Relaxed structures: NbSiSb

In NbSiSb, one Sb atom in 8 was replaced by Ga or Bi. All runs used one cell of 24 atoms, in which the atoms and the lattice relaxed.

Ga substituting for Sb in NbSiSb (P4/nmm), 1 in 8, relaxed in r2SCAN:
{"group": "I4mm", "cell": {"a": 7.251, "c": 16.481}, "sites": [["Ga", "2a", 0, 0, 0.3112], ["Nb", "2a", 0, 0, 0.1165], ["Nb", "2a", 0, 0, 0.6207], ["Nb", "4b", 0, 0.5, 0.1187], ["Nb", "8c", 0.248, 0.248, 0.3799], ["Sb", "2a", 0, 0, 0.8074], ["Sb", "4b", 0, 0.5, 0.3072], ["Sb", "8c", 0.244, 0.244, 0.1952], ["Si", "8d", 0, 0.2489, 0.4997], ["Si", "8d", 0, 0.2503, 0.9983]]}

Ga substituting for Sb in NbSiSb (P4/nmm), 1 in 8, relaxed in PBEsol:
{"group": "I4mm", "cell": {"a": 7.2, "c": 16.365}, "sites": [["Ga", "2a", 0, 0, 0.3111], ["Nb", "2a", 0, 0, 0.1168], ["Nb", "2a", 0, 0, 0.6211], ["Nb", "4b", 0, 0.5, 0.1189], ["Nb", "8c", 0.2478, 0.2478, 0.3796], ["Sb", "2a", 0, 0, 0.8077], ["Sb", "4b", 0, 0.5, 0.3072], ["Sb", "8c", 0.2442, 0.2442, 0.1951], ["Si", "8d", 0, 0.2488, 0.4998], ["Si", "8d", 0, 0.2505, 0.9983]]}

Bi substituting for Sb in NbSiSb (P4/nmm), 1 in 8, relaxed in r2SCAN:
{"group": "I4mm", "cell": {"a": 7.329, "c": 16.48}, "sites": [["Bi", "2a", 0, 0, 0.3089], ["Nb", "2a", 0, 0, 0.1191], ["Nb", "2a", 0, 0, 0.6188], ["Nb", "4b", 0, 0.5, 0.1194], ["Nb", "8c", 0.2471, 0.2471, 0.8813], ["Sb", "2a", 0, 0, 0.8075], ["Sb", "4b", 0, 0.5, 0.3088], ["Sb", "8c", 0.2493, 0.2493, 0.6909], ["Si", "8d", 0, 0.2494, 0.0004], ["Si", "8d", 0, 0.2505, 0.4998]]}

Bi substituting for Sb in NbSiSb (P4/nmm), 1 in 8, relaxed in PBEsol:
{"group": "I4mm", "cell": {"a": 7.274, "c": 16.366}, "sites": [["Bi", "2a", 0, 0, 0.3088], ["Nb", "2a", 0, 0, 0.1194], ["Nb", "2a", 0, 0, 0.619], ["Nb", "4b", 0, 0.5, 0.1196], ["Nb", "8c", 0.247, 0.247, 0.8811], ["Sb", "2a", 0, 0, 0.8072], ["Sb", "4b", 0, 0.5, 0.3087], ["Sb", "8c", 0.2493, 0.2493, 0.691], ["Si", "8d", 0, 0.2494, 0.0004], ["Si", "8d", 0, 0.2506, 0.4997]]}
